Relaxed structures from a DFT study of the aqueous oxidation of the Si-Si bond of SiH(OH)-Si on an edge of a ten-atom cage cut from silicon and capped with H, as on a (100) face (a cluster model of silicon) by HO2⁻; 3 further explicit waters, multistep oxidation

They can include metastable forms and fragments. Learned potentials proposed many of the starting structures.

The reactants' complex (23 H, 6 O and 10 Si atoms, charge -1, singlet), relaxed in B3LYP-D4 in a continuum of water:
39
pbc="F F F"
O 2.064 -1.034 1.074
Si 1.26 0.37 1.13
Si 0.816 1.309 -0.995
Si -0.284 3.371 -0.745
Si -2.345 3.083 0.341
Si -3.699 1.608 -0.883
Si -2.591 -0.444 -1.152
Si -0.594 -0.027 -2.311
Si -2.14 -1.368 0.958
Si -0.818 0.105 2.22
Si -1.959 2.143 2.453
O 4.432 -0.443 -1
O 4.475 -1.251 0.198
O 1.781 -2.785 3.072
O 2.996 -2.121 -2.569
O 1.418 -3.003 -0.551
H 3.535 -1.135 0.579
H 2.018 1.428 1.877
H 2.08 1.556 -1.753
H -0.512 3.998 -2.079
H 0.554 4.315 0.048
H -3.035 4.399 0.483
H -4.991 1.407 -0.167
H -4.011 2.188 -2.22
H -3.455 -1.373 -1.939
H -0.921 0.683 -3.582
H 0.06 -1.311 -2.683
H -3.428 -1.663 1.649
H -1.425 -2.665 0.783
H -0.623 -0.483 3.58
H -3.258 1.937 3.155
H -1.151 3.084 3.281
H 1.081 -3.38 2.768
H 1.883 -2.122 2.332
H 2.454 -1.63 -3.205
H 3.936 -1.027 -1.637
H 2.349 -2.469 -1.9
H 1.589 -2.241 0.082
H 0.46 -3.011 -0.691

The products' complex (23 H, 6 O and 10 Si atoms, charge -1, singlet), relaxed in B3LYP-D4 in a continuum of water:
39
pbc="F F F"
O -0.261 0.423 2.361
Si -1.402 0.285 1.253
Si -1.326 -1.798 0.143
Si -2.716 -1.812 -1.752
Si -1.882 -0.555 -3.556
Si 0.302 -1.245 -4.063
Si 1.668 -0.965 -2.175
Si 0.857 -2.378 -0.49
Si 1.65 1.291 -1.528
Si -0.519 2.146 -1.192
Si -1.814 1.748 -3.11
O 1.247 -1.395 3.527
O -1.303 1.457 0.081
O -0.615 1.226 4.912
O 1.613 2.288 2.448
O 2.377 0.871 4.767
H 1.812 -1.798 2.852
H -2.774 0.468 1.819
H -1.824 -2.868 1.061
H -4.066 -1.295 -1.386
H -2.903 -3.21 -2.237
H -2.761 -0.796 -4.739
H 0.829 -0.447 -5.206
H 0.309 -2.679 -4.47
H 3.069 -1.355 -2.511
H 0.89 -3.775 -1.011
H 1.769 -2.327 0.687
H 2.504 1.479 -0.321
H 2.253 2.096 -2.631
H -0.407 3.609 -0.932
H -1.216 2.447 -4.283
H -3.193 2.278 -2.914
H 2.239 1.463 3.994
H -0.583 0.94 3.96
H 0.326 1.207 5.163
H 0.892 1.599 2.338
H 2.092 -0.004 4.418
H 2.214 2.141 1.703
H 0.654 -0.761 3.021

An intermediate (23 H, 6 O and 10 Si atoms, charge -1, singlet), relaxed in B3LYP-D4 in a continuum of water:
39
pbc="F F F"
O 1.658 -2.081 0.345
Si 1.003 -0.547 1.043
Si 2.228 0.978 -0.285
Si 1.098 3.035 -0.334
Si -1.076 2.783 -1.182
Si -0.899 2.005 -3.389
Si 0.2 -0.068 -3.391
Si 2.357 0.231 -2.508
Si -1.023 -1.582 -2.074
Si -1.187 -0.809 0.139
Si -2.353 1.221 0.02
O 1.092 1.51 2.918
O 0.158 0.874 1.988
O -1.533 -0.211 3.777
O -1.004 -2.977 3.848
O 0.388 -4.073 1.648
H 1.58 -2.232 -0.608
H 1.533 -1.007 2.355
H 3.63 1.208 0.185
H 1.031 3.641 1.03
H 1.813 4.028 -1.188
H -1.764 4.109 -1.191
H -0.138 2.979 -4.222
H -2.254 1.863 -3.994
H 0.295 -0.582 -4.79
H 3.098 1.199 -3.366
H 3.091 -1.067 -2.58
H -0.339 -2.908 -2.114
H -2.372 -1.77 -2.681
H -2.009 -1.805 0.891
H -3.641 1.051 -0.719
H -2.705 1.757 1.364
H 1.138 2.417 2.564
H -0.946 0.228 3.103
H -2.435 -0.046 3.465
H -1.156 -2.012 3.74
H -0.513 -3.271 3.049
H 0.904 -3.386 1.146
H 1.054 -4.682 1.999
